Relaxed surfaces of FeAl2 (I4/mmm)

Miller indices refer to the conventional cell with roughly a = 3.0 Å, c = 8.2 Å. A slab's termination, or an adsorbate's site, needn't be the most stable one. Unless it was free, the lattice is the bulk crystal's, which may come from another functional.

A (001) slab (8 Al and 4 Fe atoms), relaxed in RPBE:
12
Lattice="4.2795 0 0 0 4.2788 0 0 0 21.0499" pbc="T T F"
Al 0 0 7.084
Al 2.14 2.139 7.084
Fe 2.14 0 8.36
Fe 0 2.139 8.36
Al 0 0 9.688
Al 2.14 2.139 9.688
Al 2.14 0 11.362
Al 0 2.139 11.362
Fe 0 0 12.69
Fe 2.14 2.139 12.69
Al 2.14 0 13.966
Al 0 2.139 13.966

A (001) slab with H added as an adsorbate (16 Al, 8 Fe and 1 H atoms), relaxed in RPBE with the first 12 atoms held:
25
Lattice="4.2795 4.2788 0 -4.2795 4.2788 0 0 0 21.0499" pbc="T T F"
Al 0 0 5.834
Al -2.14 2.139 5.834
Al 2.14 2.139 5.834
Al 0 4.279 5.834
Fe 0 2.139 7.11
Fe -2.14 4.279 7.11
Fe 2.14 4.279 7.11
Fe 0 6.418 7.11
Al 0 0 8.438
Al -2.14 2.139 8.438
Al 2.14 2.139 8.438
Al 0 4.279 8.438
Al -2.14 4.278 10.098
Al 2.14 4.279 10.098
Al 0 6.418 10.105
Al 0 2.139 10.173
Fe 0 0.002 11.407
Fe -2.138 2.139 11.408
Fe 2.138 2.139 11.406
Fe 0 4.277 11.407
Al -2.14 4.279 12.687
Al 2.14 4.278 12.687
Al -0.001 6.418 12.694
Al 0 2.139 12.955
H 0 2.139 14.574

A (001) slab with H added as an adsorbate (16 Al, 8 Fe and 1 H atoms), relaxed in RPBE with the first 12 atoms held:
25
Lattice="4.2795 4.2788 0 -4.2795 4.2788 0 0 0 21.0499" pbc="T T F"
Al 0 0 5.834
Al -2.14 2.139 5.834
Al 2.14 2.139 5.834
Al 0 4.279 5.834
Fe 0 2.139 7.11
Fe -2.14 4.279 7.11
Fe 2.14 4.279 7.11
Fe 0 6.418 7.11
Al 0 0 8.438
Al -2.14 2.139 8.438
Al 2.14 2.139 8.438
Al 0 4.279 8.438
Al 2.108 4.311 10.112
Al 0.032 6.386 10.112
Al -0.023 2.163 10.155
Al -2.116 4.255 10.155
Fe 2.149 2.149 11.303
Fe 4.27 4.269 11.303
Fe -2.124 2.155 11.551
Fe -0.016 4.263 11.551
Al 2.185 4.233 12.695
Al -0.046 6.464 12.695
Al 0.112 2.028 12.846
Al -2.251 4.391 12.846
H 1.07 1.07 14.172

A (001) slab with N added as an adsorbate (16 Al, 8 Fe and 1 N atoms), relaxed in RPBE with the first 12 atoms held:
25
Lattice="4.2795 4.2788 0 -4.2795 4.2788 0 0 0 21.0499" pbc="T T F"
Al 0 0 5.834
Al -2.14 2.139 5.834
Al 2.14 2.139 5.834
Al 0 4.279 5.834
Fe 0 2.139 7.11
Fe -2.14 4.279 7.11
Fe 2.14 4.279 7.11
Fe 0 6.418 7.11
Al 0 0 8.438
Al -2.14 2.139 8.438
Al 2.14 2.139 8.438
Al 0 4.279 8.438
Al 0.065 2.139 10.132
Al 2.14 4.213 10.132
Al -2.14 4.344 10.132
Al -0.065 6.418 10.132
Fe -2.14 2.139 11.134
Fe 0 0 11.401
Fe 0 4.279 11.4
Fe 2.14 2.14 11.566
Al -0.168 2.14 12.758
Al -2.139 4.11 12.759
Al 2.14 4.448 12.759
Al 0.169 6.418 12.759
N -2.139 2.14 13.336
